Relaxed structures from a DFT study of the reaction Si-O + HF → Si-F + H-O of one molecule with one Si-O bond in amorphous SiOCN with 11% H (modelled as Si40O40N18C10H14)

They can include metastable forms, forms that only their symmetry keeps from distorting, and reference structures, such as a clean host or a free molecule. Many lattices were held, and may come from another functional. Learned potentials proposed many of the starting structures, and made any amorphous part.

A cell of the film with the gas or its products, at a minimum along the reaction's path (10 C, 1 F, 15 H, 18 N, 40 O and 40 Si atoms), relaxed in r2SCAN+rVV10:
124
Lattice="11.8071 -0.0246 -0.1788 -0.0242 11.4162 0.0065 -0.1796 0.0069 11.4107" pbc="T T T"
O 10.561 7.403 -0.142
O 5.882 7.749 -0.062
Si 10.029 10.161 -0.111
C 0.721 0.83 0.044
C 2.239 3.514 0.049
Si 5.196 6.239 -0.034
H 7.445 2.219 0.077
C 3.31 6.612 0.349
Si 9 7.59 0.284
Si 7.694 4.812 0.36
Si 10.762 3.965 0.465
H 3.826 10.627 0.548
N 1.526 9.383 0.639
C 4.267 9.637 0.642
O 4.018 1.33 0.776
F 7.374 1.864 0.953
Si 1.265 2.365 1.101
N 6.092 5.125 1.055
Si 2.942 8.45 1.129
Si 2.629 5.144 1.324
H 5.124 9.688 1.326
C 9.188 4.387 1.383
N 10.83 10.051 1.407
Si 0.671 10.702 1.369
O 11.739 3.111 1.497
H 9.035 3.457 1.944
N 9.158 7.735 1.977
H 9.316 5.203 2.108
Si 3.847 1.687 2.343
O 2.286 2.237 2.398
Si 5.383 4.28 2.427
O 3.852 4.817 2.377
H 0.309 5.426 2.379
H 8.311 7.893 2.519
Si 10.447 8.768 2.496
O 5.094 2.668 2.615
C 1.351 5.561 2.662
O 2.69 8.12 2.7
O 1.247 11.121 2.841
O 0.003 7.967 2.895
Si 1.416 7.296 3.3
O 3.777 0.457 3.391
H 1.562 4.831 3.454
H 8.385 1.821 3.592
N 6.371 4.479 3.786
O 9.886 9.29 3.931
H 9.275 3.275 4.036
H 6.698 5.423 3.989
Si 2.322 0.074 4.074
C 8.598 2.504 4.429
H 1.652 2.333 4.578
O 10.35 0.297 4.887
O 1.54 7.582 4.905
O 2.531 10.102 4.9
Si 7.045 3.394 4.963
C 1.672 1.426 5.197
Si 10.416 10.127 5.197
H 0.614 1.175 5.34
Si 1.571 9.037 5.638
Si 9.534 1.497 5.661
O 6.009 2.349 5.68
H 8.842 7.61 5.739
O 0.103 9.699 5.712
O 7.506 4.445 6.083
H 0.717 6.359 6.156
N 8.068 7.13 6.189
O 9.461 9.783 6.462
O 10.664 2.28 6.55
O 9.947 5.096 6.621
O 8.474 0.753 6.659
Si 8.398 5.543 6.798
Si 2.317 1.97 6.877
N 0.742 5.717 6.94
N 6.79 9.803 6.933
O 3.88 1.604 7.022
O 2.359 3.595 7.051
O 5.571 7.376 7.126
O 2.049 8.732 7.128
Si 5.434 1.996 7.158
Si 7.023 8.097 7.154
Si 8.292 10.653 7.196
O 3.562 5.925 7.251
Si 2.196 5.116 7.576
Si 11.196 5.202 7.652
O 4.036 10.327 7.754
O 6.048 0.68 7.882
Si 11.493 2.171 7.951
Si 5.614 10.542 8.043
N 1.2 1.362 8.106
O 5.808 3.236 8.134
Si 4.58 6.73 8.246
O 7.971 5.405 8.355
Si 2.852 9.379 8.363
N -0.049 3.793 8.721
O 10.66 6.277 8.774
N 7.558 7.949 8.806
O 8.454 10.545 8.81
O 10.645 1.213 8.952
N 2.085 5.338 9.301
C 3.676 8.023 9.284
Si 7.294 6.405 9.44
N 1.749 10.249 9.394
Si 1.616 0.542 9.628
Si 5.816 3.94 9.581
C 5.507 5.752 9.572
N 5.937 9.947 9.65
Si 7.601 9.429 9.662
O 3.068 1.256 9.838
Si 0.983 4.29 10.117
Si 2.418 6.861 10.069
N 0.863 7.611 10.096
Si 11.294 6.599 10.234
O 11.031 9.825 10.181
Si 0.752 9.274 10.439
O 4.719 3.18 10.486
O 7.2 3.756 10.513
Si 4.847 8.929 10.536
Si 10.619 1.29 10.574
O 10.127 2.807 10.842
Si 3.452 2.354 10.962
N 11.618 5.084 10.982
N 7.978 6.295 11.005
O 9.459 0.303 11.101
N 8.456 9.183 11.108

A cell of the film with the gas or its products, at a minimum along the reaction's path (10 C, 1 F, 15 H, 18 N, 40 O and 40 Si atoms), relaxed in r2SCAN+rVV10:
124
Lattice="11.8071 -0.0246 -0.1788 -0.0242 11.4162 0.0065 -0.1796 0.0069 11.4107" pbc="T T T"
O 5.867 7.748 -0.069
Si 10.021 10.142 -0.117
C 0.71 0.828 0.041
C 2.219 3.514 0.04
Si 5.185 6.234 -0.047
Si 7.68 4.788 0.336
C 3.295 6.61 0.342
Si 8.98 7.584 0.279
Si 10.744 3.963 0.466
H 3.81 10.625 0.539
N 1.511 9.383 0.631
C 4.252 9.636 0.634
H 8.466 1.007 0.656
O 3.992 1.321 0.757
N 6.08 5.124 1.044
Si 1.254 2.368 1.099
Si 2.929 8.447 1.12
F 7.888 1.405 1.303
Si 2.615 5.142 1.316
H 5.108 9.687 1.319
C 9.164 4.371 1.376
N 10.815 10.054 1.401
Si 0.662 10.702 1.363
O 11.726 3.109 1.496
H 9.009 3.433 1.925
N 9.145 7.736 1.971
H 9.28 5.181 2.109
Si 3.843 1.686 2.325
O 2.282 2.242 2.39
Si 5.372 4.279 2.41
O 3.836 4.802 2.367
H 0.296 5.427 2.374
H 8.3 7.88 2.52
Si 10.432 8.768 2.492
O 5.108 2.658 2.566
C 1.338 5.562 2.656
O 2.676 8.121 2.692
O 1.238 11.125 2.832
O -0.01 7.97 2.884
Si 1.403 7.297 3.292
O 3.77 0.464 3.381
H 1.549 4.832 3.448
H 8.372 1.834 3.587
N 6.345 4.476 3.78
O 9.873 9.291 3.926
H 9.258 3.286 4.041
H 6.657 5.423 3.992
Si 2.314 0.08 4.066
C 8.581 2.512 4.429
H 1.641 2.339 4.567
O 10.33 0.301 4.879
O 1.523 7.587 4.897
O 2.521 10.107 4.89
Si 7.026 3.396 4.958
C 1.658 1.431 5.186
Si 10.402 10.133 5.191
H 0.599 1.18 5.324
Si 1.558 9.043 5.628
Si 9.513 1.5 5.655
O 5.991 2.348 5.674
H 8.828 7.615 5.733
O 0.092 9.709 5.701
O 7.478 4.454 6.075
H 0.698 6.356 6.148
N 8.054 7.133 6.181
O 10.646 2.278 6.546
O 9.451 9.785 6.459
O 9.93 5.094 6.611
O 8.459 0.752 6.657
Si 8.381 5.545 6.789
Si 2.302 1.971 6.867
N 0.723 5.711 6.93
N 6.78 9.802 6.931
O 3.863 1.598 7.01
O 2.345 3.595 7.048
O 5.554 7.379 7.119
O 2.032 8.737 7.119
Si 5.416 1.997 7.152
O 3.541 5.929 7.244
Si 7.009 8.095 7.151
Si 8.279 10.653 7.194
Si 2.179 5.117 7.569
Si 11.177 5.198 7.643
O 4.023 10.324 7.746
O 6.032 0.68 7.874
Si 11.477 2.168 7.942
Si 5.6 10.542 8.037
N 1.182 1.359 8.094
O 5.78 3.236 8.127
Si 4.565 6.729 8.24
O 7.962 5.409 8.345
Si 2.839 9.377 8.354
N -0.07 3.789 8.716
O 10.646 6.276 8.765
N 7.545 7.945 8.802
O 8.443 10.543 8.81
O 10.632 1.203 8.947
N 2.061 5.34 9.294
C 3.659 8.022 9.277
Si 7.279 6.396 9.437
N 1.736 10.249 9.385
Si 1.607 0.542 9.613
Si 5.811 3.934 9.58
C 5.489 5.752 9.559
N 5.922 9.946 9.644
Si 7.584 9.423 9.653
O 3.054 1.262 9.82
Si 0.961 4.291 10.111
Si 2.401 6.861 10.063
N 0.845 7.613 10.09
Si 11.275 6.599 10.227
O 11.019 9.843 10.171
Si 0.741 9.276 10.43
O 4.694 3.196 10.482
O 7.19 3.777 10.483
Si 4.831 8.927 10.528
Si 10.627 1.293 10.564
O 10.12 2.797 10.845
Si 3.436 2.358 10.949
N 11.594 5.085 10.977
N 7.964 6.292 11.002
O 9.443 0.308 11.108
N 8.438 9.187 11.105
O 10.363 7.424 11.253

A cell of the film after the reaction (10 C, 1 F, 15 H, 18 N, 40 O and 40 Si atoms), relaxed in r2SCAN+rVV10:
124
Lattice="11.8071 -0.0246 -0.1788 -0.0242 11.4162 0.0065 -0.1796 0.0069 11.4107" pbc="T T T"
O 10.58 7.385 -0.144
Si 10.044 10.157 -0.104
Si 5.232 6.167 -0.019
C 0.732 0.829 0.062
C 2.287 3.495 0.064
F 7.692 3.487 0.096
Si 9.03 7.586 0.297
C 3.334 6.569 0.365
Si 10.832 4.009 0.576
H 3.889 10.578 0.577
N 1.549 9.363 0.65
C 4.301 9.573 0.655
O 4.033 1.288 0.796
Si 7.822 4.944 0.768
Si 1.319 2.348 1.12
Si 2.959 8.416 1.142
N 6.138 5.208 1.212
Si 2.637 5.119 1.345
H 5.169 9.589 1.327
N 10.853 10.043 1.411
Si 0.692 10.688 1.366
O 0.011 3.132 1.729
C 9.428 4.633 1.677
N 9.165 7.762 1.988
H 9.305 3.752 2.32
H 9.749 5.467 2.307
Si 3.887 1.676 2.365
O 2.336 2.239 2.418
O 3.842 4.774 2.414
H 0.321 5.419 2.431
Si 5.38 4.29 2.508
H 8.313 7.948 2.513
Si 10.462 8.775 2.508
O 5.16 2.654 2.592
C 1.367 5.554 2.693
O 2.701 8.104 2.717
O 1.277 11.104 2.825
O 0.002 7.946 2.895
Si 1.42 7.294 3.32
O 3.782 0.48 3.45
H 1.586 4.828 3.488
H 8.371 1.945 3.66
N 6.32 4.496 3.901
O 9.896 9.3 3.938
Si 2.298 0.09 4.085
H 6.593 5.452 4.131
H 9.239 3.368 4.248
H 1.449 2.32 4.521
C 8.553 2.565 4.551
O 10.261 0.304 4.912
O 1.517 7.605 4.921
O 2.514 10.128 4.934
C 1.482 1.41 5.132
Si 6.978 3.411 5.088
H 0.439 1.097 5.218
Si 10.392 10.137 5.214
Si 9.471 1.491 5.733
O 5.923 2.322 5.682
Si 1.55 9.059 5.659
O 0.088 9.741 5.728
H 8.902 7.591 5.899
H 0.754 6.343 6.195
O 7.402 4.441 6.253
N 8.089 7.101 6.262
O 9.45 9.759 6.48
O 10.616 2.253 6.615
O 9.944 5.046 6.645
O 8.422 0.721 6.715
O 3.681 1.331 6.727
Si 2.165 1.886 6.803
Si 8.406 5.512 6.885
N 0.759 5.645 6.931
O 2.311 3.499 7.046
N 6.781 9.77 6.989
Si 5.146 1.923 7.052
O 5.586 7.297 7.138
Si 7.016 8.055 7.219
O 2.002 8.715 7.151
Si 8.282 10.615 7.232
O 3.572 5.852 7.259
Si 2.211 5.03 7.576
Si 11.213 5.164 7.661
O 4.035 10.241 7.753
O 5.877 0.708 7.856
O 4.928 3.268 7.931
Si 11.452 2.149 8.008
N 1.128 1.293 8.114
Si 5.589 10.542 8.064
Si 4.6 6.644 8.259
Si 2.851 9.322 8.374
O 8.117 5.416 8.468
N -0.043 3.768 8.756
O 10.715 6.261 8.778
O 8.458 10.505 8.843
N 7.507 7.899 8.886
O 10.574 1.27 9.044
O 7.088 3.011 9.075
Si 5.662 3.751 9.295
N 2.105 5.295 9.303
C 3.693 7.958 9.28
N 1.788 10.226 9.423
Si 7.303 6.328 9.52
Si 1.627 0.526 9.636
C 5.547 5.612 9.585
Si 7.582 9.404 9.693
N 5.925 9.951 9.675
O 3.068 1.284 9.823
H 7.744 2.933 9.774
Si 1.01 4.261 10.138
Si 2.442 6.814 10.08
N 0.896 7.59 10.113
Si 11.329 6.579 10.244
O 11.053 9.818 10.193
Si 4.853 8.88 10.525
Si 0.775 9.254 10.454
O 4.846 3.12 10.568
Si 10.604 1.328 10.663
Si 3.516 2.335 10.977
O 10.101 2.84 10.997
N 8.005 6.236 11.093
N 8.47 9.172 11.123
O 9.46 0.304 11.161
N -0.14 5.101 11.192
O 5.727 7.69 11.292

A cell of the film with the gas or its products, at a minimum along the reaction's path (10 C, 1 F, 15 H, 18 N, 40 O and 40 Si atoms), relaxed in r2SCAN+rVV10:
124
Lattice="11.2097 -0.1051 0.1623 -0.1026 11.5566 -0.0833 0.1609 -0.0828 11.475" pbc="T T T"
O 4.019 5.936 0.017
H 6.245 1.81 0.218
Si 4.406 4.357 0.19
Si 5.14 7.065 0.214
C 6.137 0.729 0.406
O 10.263 9.043 0.496
Si 3.439 9.264 0.545
Si 0.532 9.816 0.497
O 11.195 1.153 0.555
Si 8.214 7.203 0.644
N 1.831 8.709 0.696
C 6.677 6.162 0.782
Si 7.906 0.323 0.992
Si 4.331 0.572 1
H 0.295 3.718 1.093
O 4.507 8.199 1.169
O 8.792 1.673 1.352
O 3.826 10.62 1.375
H 1.695 8.178 1.561
Si 10.379 1.673 1.83
N 0.021 3.24 1.948
N 4.819 4.258 1.94
O 0.484 10.413 2.039
O 8.844 7.194 2.107
O 4.054 1.694 2.209
O 7.761 10.933 2.244
Si 6.125 5.351 2.325
N 7.583 4.652 2.906
Si 4.47 3.02 3.147
Si 8.733 5.947 3.127
N 10.464 0.728 3.248
O 10.13 5.223 3.232
Si 11.163 4.027 3.53
O 5.73 6.501 3.483
H 4.029 7.042 3.516
Si 10.86 10.698 3.53
F 3.133 7.343 3.606
O 6.859 8.908 3.614
Si 7.884 10.166 3.662
O 5.923 2.795 3.886
H 0.751 7.944 3.923
N 9.526 9.622 3.923
O 8.377 2.073 3.986
O 1.124 5.048 3.987
Si 7.422 3.379 4.059
Si 6.669 7.515 4.421
Si 9.835 1.624 4.538
H 2.348 3.004 4.564
C 8.404 6.863 4.63
O 10.736 2.965 4.691
C 3.387 3.296 4.773
O 0.547 10.922 4.778
C 0.252 7.717 4.875
Si 9.666 8.221 4.982
O 7.401 11.037 4.976
H 3.787 2.433 5.337
Si 0.6 5.93 5.305
N 7.873 4.054 5.559
H 0.753 8.364 5.611
Si 8.695 5.552 5.837
O 5.855 7.805 5.784
N 9.777 0.626 5.921
O 4.125 5.942 6.067
Si 3.17 4.624 6.224
N 10.358 5.256 6.238
Si 11.273 -0.107 6.426
Si 8.187 0.198 6.357
O 1.74 5.443 6.359
O 9.152 8.665 6.481
O 7.388 1.583 6.698
O 0.808 1.295 6.881
Si 4.829 7.174 6.87
Si 7.763 3.144 7.005
O 7.933 6.127 7.116
O 0.037 10.438 7.37
O 4.098 8.422 7.608
O 8.239 10.815 7.586
H 3.246 11.315 7.642
O 3.32 3.836 7.684
Si 10.5 4.486 7.771
H 1.565 7.633 7.873
Si 8.616 9.248 7.888
N 9.187 3.387 7.957
O 0.554 3.652 8.022
N 6.557 3.883 7.985
O 5.503 6.364 8.08
Si 6.88 5.559 8.187
Si 0.605 2.053 8.324
O 7.177 8.726 8.486
N 3.148 10.86 8.542
C 1.624 8.309 8.733
Si 3.262 9.176 8.81
Si 0.283 9.568 8.788
O 10.552 5.715 8.869
N 2.064 1.71 9.12
O 4.763 2.112 9.054
Si 3.308 2.908 9.054
C 9.791 8.7 9.244
Si 6.154 2.883 9.319
N 10.413 1.538 9.51
O 7.505 1.932 9.484
Si 9.014 2.615 9.519
C 7.75 6.185 9.625
Si 9.539 6.728 9.619
H 1.475 7.695 9.635
Si 7.035 7.863 9.846
Si 2.487 0.209 9.893
O 5.508 7.718 10.268
C 0.762 10.752 10.262
O 3.704 9.372 10.401
Si 10.677 0.337 10.748
N 5.996 3.902 10.696
C 3.088 3.603 10.801
N 8.806 3.778 10.811
H 2.389 4.45 10.806
H 6.26 0.215 10.866
Si 7.415 4.88 10.915
Si 9.262 9.424 10.901
H 9.659 4.26 11.097
N 9.053 11.119 11.121
O 3.439 0.659 11.187
H 2.593 2.767 11.296
O 9.683 6.511 11.261
N 7.856 8.529 11.274

A cell of the film with the gas or its products, at a minimum along the reaction's path (10 C, 1 F, 15 H, 18 N, 40 O and 40 Si atoms), relaxed in r2SCAN+rVV10:
124
Lattice="11.2097 -0.1051 0.1623 -0.1026 11.5566 -0.0833 0.1609 -0.0828 11.475" pbc="T T T"
O 3.968 5.967 0.035
H 6.209 1.755 0.145
Si 4.366 4.385 0.188
Si 5.093 7.092 0.215
C 6.112 0.678 0.357
O 11.158 1.145 0.524
O 10.237 9.047 0.49
Si 0.5 9.839 0.476
Si 8.154 7.226 0.625
N 1.804 8.726 0.633
Si 3.412 9.307 0.584
C 6.626 6.188 0.77
Si 7.883 0.31 0.959
Si 4.316 0.556 0.98
H 0.278 3.698 1.02
O 4.463 8.217 1.185
O 8.759 1.672 1.31
H 1.617 8.08 1.402
O 3.777 10.643 1.441
Si 10.345 1.677 1.794
N -0.002 3.241 1.884
N 4.787 4.267 1.944
O 0.487 10.44 2.017
O 8.797 7.219 2.079
O 4.095 1.678 2.161
O 7.78 10.935 2.219
Si 6.105 5.361 2.327
N 7.58 4.655 2.876
Si 4.441 2.977 3.114
O 10.144 5.264 3.115
Si 8.729 5.957 3.088
N 10.44 0.746 3.221
Si 11.142 4.052 3.449
O 5.763 6.474 3.539
O 6.9 8.902 3.548
Si 10.868 10.729 3.515
Si 7.914 10.167 3.636
O 5.879 2.847 3.906
O 1.12 5.057 3.899
H 0.832 7.963 3.946
N 9.561 9.626 3.912
O 8.331 2.072 3.957
Si 7.398 3.397 4.045
H 2.186 2.744 4.248
Si 6.713 7.537 4.398
Si 9.804 1.653 4.503
C 3.194 2.995 4.594
O 10.687 3.011 4.619
C 8.447 6.868 4.605
O 0.557 10.976 4.761
H 4.66 5.51 4.894
C 0.317 7.698 4.882
Si 9.715 8.215 4.965
O 7.42 11.034 4.952
H 3.547 2.058 5.069
Si 0.673 5.886 5.282
N 7.892 4.061 5.536
H 0.79 8.334 5.646
O 4.579 5.079 5.76
Si 8.714 5.56 5.819
O 5.96 7.937 5.769
N 9.775 0.668 5.897
Si 3.183 4.271 6.049
F 3.493 7.451 6.142
O 1.917 5.341 6.196
N 10.397 5.265 6.226
Si 8.188 0.22 6.332
Si 11.273 -0.063 6.413
O 9.194 8.656 6.464
O 7.372 1.597 6.681
O 0.793 1.34 6.89
Si 4.869 7.662 6.918
Si 7.716 3.173 6.989
O 7.896 6.132 7.072
O 0.037 10.471 7.351
O 3.275 3.638 7.576
O 8.26 10.822 7.55
H 1.811 7.865 7.701
H 3.452 -0.01 7.838
Si 10.459 4.503 7.765
N 9.141 3.416 7.944
O 5.355 6.443 7.857
O 4.542 8.921 7.865
Si 8.65 9.259 7.861
O 0.519 3.692 8.022
N 6.489 3.92 7.956
Si 6.744 5.625 8.082
Si 0.551 2.094 8.331
O 7.207 8.74 8.464
C 1.792 8.428 8.64
N 3.098 11.043 8.594
Si 0.333 9.587 8.756
O 10.495 5.736 8.852
Si 3.373 9.406 8.88
Si 3.262 2.896 9.043
O 4.722 2.108 9.081
N 1.965 1.774 9.193
C 9.822 8.702 9.221
Si 6.099 2.92 9.299
H 1.663 7.69 9.447
N 10.351 1.563 9.494
O 7.45 1.97 9.457
Si 8.959 2.648 9.504
C 7.642 6.213 9.555
Si 9.464 6.744 9.575
Si 6.986 7.897 9.826
Si 2.401 0.291 9.954
O 5.455 7.74 10.256
C 0.726 10.768 10.252
O 3.747 9.538 10.476
Si 10.627 0.347 10.715
N 5.941 3.935 10.677
H 6.245 0.142 10.826
C 3.054 3.655 10.771
N 8.746 3.815 10.788
H 2.365 4.51 10.755
Si 7.355 4.919 10.873
Si 9.256 9.423 10.87
H 9.597 4.285 11.097
N 9.022 11.114 11.083
O 3.366 0.704 11.241
O 9.589 6.51 11.216
N 7.828 8.553 11.237
H 2.536 2.835 11.269

A cell of the film after the reaction (10 C, 1 F, 15 H, 18 N, 40 O and 40 Si atoms), relaxed in r2SCAN+rVV10:
124
Lattice="11.2097 -0.1051 0.1623 -0.1026 11.5566 -0.0833 0.1609 -0.0828 11.475" pbc="T T T"
H 6.214 1.763 0.129
Si 4.363 4.387 0.176
Si 5.089 7.088 0.189
C 6.122 0.685 0.344
O 11.168 1.137 0.513
O 10.229 9.054 0.493
Si 0.497 9.835 0.472
Si 8.144 7.231 0.615
N 1.802 8.724 0.625
Si 3.411 9.304 0.563
C 6.62 6.185 0.75
Si 7.891 0.322 0.951
Si 4.325 0.557 0.966
H 0.318 3.68 0.997
O 4.464 8.216 1.157
O 8.773 1.683 1.295
H 1.623 8.081 1.398
O 3.786 10.639 1.418
Si 10.359 1.68 1.78
N 0.022 3.238 1.863
N 4.784 4.273 1.925
O 0.495 10.445 2.01
O 4.101 1.683 2.139
O 8.775 7.233 2.073
O 7.796 10.951 2.212
Si 6.09 5.381 2.324
N 7.566 4.663 2.866
Si 4.434 2.988 3.099
O 10.133 5.261 3.056
Si 8.72 5.962 3.072
N 10.444 0.753 3.211
Si 11.14 4.064 3.415
O 5.789 6.531 3.477
O 6.919 8.923 3.538
Si 10.879 10.738 3.509
Si 7.929 10.181 3.629
O 8.326 2.08 3.946
O 5.87 2.845 3.897
O 1.11 5.075 3.866
H 0.851 7.976 3.948
N 9.574 9.636 3.908
Si 7.387 3.403 4.028
H 2.152 2.732 4.167
Si 6.718 7.548 4.37
Si 9.802 1.665 4.486
C 3.151 2.974 4.545
O 10.679 3.029 4.59
C 8.46 6.872 4.593
O 0.566 10.991 4.755
C 0.331 7.702 4.877
O 7.431 11.049 4.942
H 3.489 2.023 5.005
Si 9.726 8.22 4.954
Si 0.691 5.886 5.262
N 7.895 4.07 5.523
H 0.796 8.336 5.649
O 4.627 4.873 5.83
Si 8.738 5.563 5.799
O 5.988 7.962 5.752
N 9.782 0.686 5.888
Si 3.154 4.199 6.035
F 3.529 7.378 6.097
O 1.944 5.326 6.157
N 10.418 5.262 6.214
Si 8.197 0.229 6.323
Si 11.277 -0.049 6.405
H 5.246 4.509 6.493
O 9.205 8.662 6.455
O 7.38 1.607 6.675
O 0.796 1.354 6.886
Si 4.885 7.654 6.875
Si 7.736 3.178 6.973
O 7.951 6.136 7.073
O 0.035 10.486 7.346
O 8.267 10.828 7.539
O 3.182 3.55 7.566
H 1.801 7.877 7.659
H 3.407 -0.019 7.811
Si 10.466 4.517 7.762
O 5.396 6.437 7.81
O 4.525 8.899 7.83
Si 8.654 9.263 7.849
N 9.136 3.44 7.945
N 6.47 3.943 7.902
O 0.509 3.695 8.038
Si 6.794 5.652 8.082
Si 0.545 2.094 8.333
O 7.21 8.745 8.45
C 1.782 8.424 8.609
N 3.097 11.036 8.579
Si 0.33 9.588 8.745
O 10.504 5.752 8.844
Si 3.367 9.394 8.852
Si 3.237 2.863 9.05
O 4.718 2.113 9.054
N 1.94 1.75 9.214
C 9.821 8.707 9.216
Si 6.085 2.937 9.27
O 7.441 1.999 9.424
H 1.656 7.671 9.402
N 10.339 1.564 9.486
Si 8.957 2.658 9.5
C 7.659 6.222 9.557
Si 9.477 6.756 9.577
Si 6.989 7.907 9.816
Si 2.397 0.268 9.952
O 5.455 7.733 10.228
C 0.723 10.756 10.246
O 3.736 9.525 10.45
N 5.934 3.949 10.645
Si 10.628 0.345 10.705
H 6.259 0.147 10.814
C 3.05 3.638 10.771
N 8.739 3.816 10.788
H 2.356 4.488 10.752
Si 7.352 4.923 10.868
Si 9.254 9.429 10.866
H 9.588 4.268 11.127
N 9.021 11.12 11.073
O 3.375 0.695 11.223
O 9.592 6.521 11.217
N 7.822 8.561 11.227
H 2.543 2.819 11.283
O 4.122 5.884 11.481

A cell of the film with the gas or its products, at a minimum along the reaction's path (10 C, 1 F, 15 H, 18 N, 40 O and 40 Si atoms), relaxed in r2SCAN+rVV10:
124
Lattice="11.2097 -0.1051 0.1623 -0.1026 11.5566 -0.0833 0.1609 -0.0828 11.475" pbc="T T T"
H 6.238 1.81 0.204
Si 4.413 4.34 0.175
Si 5.139 7.048 0.182
C 6.132 0.728 0.388
O -0.002 1.24 0.357
O 10.26 9.024 0.454
Si 3.444 9.267 0.498
Si 0.527 9.803 0.451
Si 8.209 7.178 0.601
N 1.834 8.697 0.61
C 6.681 6.135 0.721
Si 7.911 0.32 0.96
Si 4.321 0.569 0.982
H 0.284 3.723 1.055
O 4.501 8.197 1.119
O 8.814 1.662 1.301
O 3.807 10.615 1.348
H 1.673 8.101 1.424
Si 10.396 1.661 1.796
N 0.033 3.236 1.912
N 4.838 4.235 1.918
O 0.498 10.374 2.004
O 8.857 7.156 2.056
O 4.026 1.685 2.189
O 7.783 10.935 2.211
Si 6.137 5.35 2.284
N 7.583 4.624 2.873
Si 4.505 2.994 3.124
Si 8.73 5.918 3.089
N 10.504 0.714 3.21
O 10.136 5.205 3.224
O 5.775 6.585 3.317
Si 11.182 4.015 3.502
Si 10.879 10.682 3.495
O 6.875 8.931 3.588
Si 7.904 10.174 3.631
O 5.971 2.666 3.789
O 8.418 2.032 3.902
H 0.747 7.943 3.894
N 9.541 9.613 3.891
Si 7.44 3.327 4.01
O 1.134 5.056 3.97
Si 6.663 7.514 4.338
Si 9.863 1.612 4.5
H 2.395 2.925 4.588
C 8.396 6.846 4.581
O 10.788 2.94 4.661
O 0.569 10.904 4.744
C 3.411 3.301 4.786
C 0.249 7.706 4.845
Si 9.653 8.201 4.94
O 7.42 11.038 4.945
F 5.777 4.891 5.188
H 4.99 5.473 5.311
Si 0.555 5.919 5.285
H 3.876 2.491 5.379
N 8.028 3.941 5.5
H 0.727 8.356 5.594
O 5.814 7.775 5.702
Si 8.679 5.513 5.778
N 9.8 0.615 5.886
O 3.929 6.071 6.023
Si 3.08 4.622 6.242
N 10.334 5.258 6.218
Si 8.21 0.184 6.326
Si 11.289 -0.125 6.391
O 1.649 5.409 6.379
O 9.147 8.637 6.443
O 7.403 1.553 6.682
Si 4.808 7.233 6.84
O 0.824 1.268 6.867
Si 7.797 3.113 6.964
O 7.872 6.095 7.024
O 0.046 10.41 7.326
O 4.134 8.489 7.585
O 8.26 10.797 7.552
H 3.226 11.35 7.614
O 3.304 3.879 7.7
Si 10.496 4.474 7.743
H 1.6 7.645 7.829
Si 8.617 9.227 7.849
N 9.191 3.376 7.948
N 6.562 3.849 7.925
O 0.548 3.633 7.987
O 5.449 6.311 7.981
Si 6.848 5.53 8.113
Si 0.594 2.04 8.301
O 7.17 8.708 8.44
N 3.133 10.889 8.511
C 1.647 8.312 8.696
O 10.56 5.705 8.835
Si 3.268 9.213 8.784
Si 0.285 9.554 8.751
O 4.744 2.111 9.013
N 2.049 1.721 9.109
Si 3.295 2.913 9.056
C 9.791 8.682 9.204
Si 6.148 2.868 9.268
N 10.404 1.522 9.484
O 7.496 1.917 9.457
Si 9.006 2.601 9.498
C 7.734 6.165 9.546
Si 9.528 6.711 9.565
H 1.506 7.686 9.59
Si 7.026 7.839 9.8
Si 2.475 0.219 9.873
O 5.496 7.677 10.216
C 0.757 10.742 10.225
O 3.737 9.402 10.361
N 5.982 3.895 10.64
Si 10.671 0.322 10.719
H 6.251 0.219 10.846
C 3.084 3.592 10.803
N 8.794 3.766 10.783
H 2.388 4.442 10.813
Si 7.406 4.868 10.854
Si 9.255 9.405 10.861
H 9.644 4.248 11.075
N 9.049 11.1 11.087
O 3.434 0.658 11.164
O 9.668 6.49 11.203
N 7.849 8.506 11.228
H 2.588 2.756 11.297
O 4.175 5.837 11.488
